Relaxed structures: P-3m1 NiTe2(0001) on Cmcm BaPdS2(010)

6 cells of NiTe2(0001) on 2 of BaPdS2(010), with [1-100] along [100]; the film is strained by +1.7% and −2.9% in the plane and +1.1% along its normal. The learned potential PET-MAD placed the film on the substrate, for up to three pairs of terminations. DFT then relaxed up to 6 Å on each side of the interface, with the rest of the substrate held and the rest of the film rigid, and the same atoms of each slab alone.

The interface (20 Ba, 18 Ni, 20 Pd, 40 S and 36 Te atoms), relaxed in r2SCAN+rVV10:
134
Lattice="0 6.7771 0 -11.2096 0 0 0 0 53.76" pbc="T T F"
Ba -9.815 3.394 6.59
Ba -4.21 3.394 6.59
S -7.008 1.616 6.924
S -1.403 1.616 6.924
S -7.008 5.174 6.926
S -1.403 5.174 6.926
Pd -8.404 0.006 7.977
Pd -5.609 0.007 7.974
Pd -2.799 0.006 7.977
Pd -0.004 0.007 7.974
S -9.808 1.62 9.045
S -4.203 1.62 9.045
S -9.81 5.168 9.045
S -4.205 5.168 9.045
Ba -7.004 3.389 9.621
Ba -1.399 3.389 9.621
Ba -9.808 0 11.748
Ba -4.204 0 11.748
S -7.006 1.78 12.325
S -1.401 1.78 12.325
S -7.006 4.997 12.325
S -1.401 4.997 12.325
Pd -8.407 3.389 13.353
Pd -5.605 3.389 13.353
Pd -2.802 3.389 13.353
Pd 0 3.389 13.353
S -9.808 1.78 14.381
S -4.204 1.78 14.381
S -9.808 4.997 14.381
S -4.204 4.997 14.381
Ba -7.006 0 14.958
Ba -1.401 0 14.958
Ba -9.808 3.389 17.082
Ba -4.204 3.389 17.082
S -7.006 1.609 17.658
S -1.401 1.609 17.658
S -7.006 5.168 17.658
S -1.401 5.168 17.658
Pd -8.407 0 18.686
Pd -5.605 0 18.686
Pd -2.802 0 18.686
Pd 0 0 18.686
S -9.808 1.609 19.715
S -4.204 1.609 19.715
S -9.808 5.168 19.715
S -4.204 5.168 19.715
Ba -7.006 3.389 20.291
Ba -1.401 3.389 20.291
Ba -9.808 0 22.415
Ba -4.204 0 22.415
S -7.006 1.78 22.991
S -1.401 1.78 22.991
S -7.006 4.997 22.991
S -1.401 4.997 22.991
Pd -8.407 3.389 24.02
Pd -5.605 3.389 24.02
Pd -2.802 3.389 24.02
Pd 0 3.389 24.02
S -9.808 1.78 25.048
S -4.204 1.78 25.048
S -9.808 4.997 25.048
S -4.204 4.997 25.048
Ba -7.006 0 25.624
Ba -1.401 0 25.624
Ba -9.818 3.382 27.75
Ba -4.196 3.38 27.746
S -7.004 1.607 28.335
S -1.402 1.614 28.32
S -7.008 5.151 28.255
S -1.398 5.166 28.338
Pd -8.403 6.757 29.349
Pd -5.608 6.754 29.345
Pd -11.207 0.005 29.38
Pd -2.802 0.002 29.377
S -9.765 1.569 30.398
S -4.246 1.565 30.394
S -9.825 5.183 30.397
S -4.186 5.179 30.394
Ba -7.002 3.504 30.797
Ba -1.414 3.34 30.858
Te -10.78 2.014 33.762
Te -3.307 2.016 33.76
Te -8.87 5.384 33.78
Te -5.219 5.387 33.778
Te -1.438 5.437 33.758
Te -7.046 1.933 33.865
Ni -8.918 3.158 35.118
Ni -5.172 3.16 35.115
Ni -1.439 3.191 35.103
Ni -10.772 6.564 35.08
Ni -3.316 6.565 35.077
Ni -7.045 6.534 35.184
Te -1.44 0.968 36.366
Te -10.778 4.337 36.391
Te -7.045 4.313 36.397
Te -3.311 4.337 36.391
Te -8.937 0.926 36.469
Te -5.151 0.928 36.466
Te -10.777 2.198 39.164
Te -7.041 2.198 39.164
Te -3.304 2.198 39.164
Te -8.909 5.587 39.164
Te -5.173 5.587 39.164
Te -1.436 5.587 39.164
Ni -8.909 3.352 40.48
Ni -5.173 3.352 40.48
Ni -1.436 3.352 40.48
Ni -10.777 6.741 40.48
Ni -7.041 6.741 40.48
Ni -3.304 6.741 40.48
Te -8.909 1.118 41.796
Te -5.173 1.118 41.796
Te -1.436 1.118 41.796
Te -10.777 4.506 41.796
Te -7.041 4.506 41.796
Te -3.304 4.506 41.796
Te -10.778 2.318 44.546
Te -7.042 2.318 44.546
Te -3.305 2.318 44.546
Te -8.91 5.706 44.546
Te -5.174 5.706 44.546
Te -1.437 5.706 44.546
Ni -10.776 0.092 45.84
Ni -7.04 0.092 45.84
Ni -3.303 0.092 45.84
Ni -8.908 3.481 45.84
Ni -5.172 3.481 45.84
Ni -1.435 3.481 45.84
Te -8.909 1.259 47.181
Te -5.172 1.259 47.181
Te -1.436 1.259 47.181
Te -10.777 4.647 47.181
Te -7.04 4.647 47.181
Te -3.304 4.647 47.181

The strained slab of P-3m1 NiTe2(0001) alone (18 Ni and 36 Te atoms), relaxed in r2SCAN+rVV10:
54
Lattice="0 6.7771 0 -11.2096 0 0 0 0 26.88" pbc="T T F"
Te -10.781 2.008 6.748
Te -7.044 2.008 6.748
Te -3.308 2.008 6.748
Te -8.913 5.397 6.748
Te -5.176 5.397 6.748
Te -1.44 5.397 6.748
Ni -8.913 3.171 8.08
Ni -5.176 3.171 8.08
Ni -1.44 3.171 8.08
Ni -10.781 6.56 8.079
Ni -7.044 6.56 8.08
Ni -3.308 6.56 8.079
Te -8.913 0.94 9.373
Te -5.176 0.94 9.373
Te -1.44 0.94 9.373
Te -10.781 4.329 9.373
Te -7.045 4.329 9.373
Te -3.308 4.329 9.373
Te -10.776 2.172 12.125
Te -7.039 2.172 12.125
Te -3.303 2.172 12.125
Te -8.908 5.561 12.125
Te -5.171 5.561 12.125
Te -1.434 5.561 12.125
Ni -8.907 3.326 13.441
Ni -5.171 3.326 13.441
Ni -1.434 3.326 13.441
Ni -10.776 6.715 13.441
Ni -7.039 6.715 13.441
Ni -3.303 6.715 13.441
Te -8.908 1.092 14.757
Te -5.171 1.092 14.757
Te -1.434 1.092 14.757
Te -10.776 4.48 14.757
Te -7.039 4.48 14.757
Te -3.303 4.48 14.757
Te -10.777 2.292 17.508
Te -7.04 2.292 17.508
Te -3.304 2.292 17.508
Te -8.909 5.68 17.508
Te -5.172 5.68 17.508
Te -1.435 5.68 17.508
Ni -10.775 0.066 18.801
Ni -7.038 0.066 18.801
Ni -3.302 0.066 18.801
Ni -8.906 3.454 18.801
Ni -5.17 3.454 18.801
Ni -1.433 3.454 18.801
Te -8.907 1.233 20.143
Te -5.17 1.233 20.143
Te -1.434 1.233 20.143
Te -10.775 4.621 20.143
Te -7.039 4.621 20.143
Te -3.302 4.621 20.143
